Relaxed crystal structures

Nd4Cu2O7 (C2/m), relaxed in r2SCAN:
{"group": "C2/m", "cell": {"a": 12.765, "b": 3.772, "c": 8.484, "beta": 109.48}, "sites": [["Nd", "4i", 0.3421, 0, 0.6812], ["Nd", "4i", 0.3573, 0, 0.1667], ["Cu", "2a", 0, 0, 0], ["Cu", "2c", 0, 0, 0.5], ["O", "2b", 0, 0.5, 0], ["O", "4i", 0.0093, 0, 0.292], ["O", "4i", 0.2534, 0, 0.8805], ["O", "4i", 0.2747, 0, 0.3846]]}

Cu2MoO4 (Fddd), relaxed in r2SCAN:
{"group": "Fddd", "origin": 2, "cell": {"a": 8.917, "b": 9.26, "c": 9.949}, "sites": [["Cu", "16g", 0.125, 0.125, 0.4927], ["Mo", "8a", 0.125, 0.125, 0.125], ["O", "32h", -0.0133, 0.267, 0.4833]]}
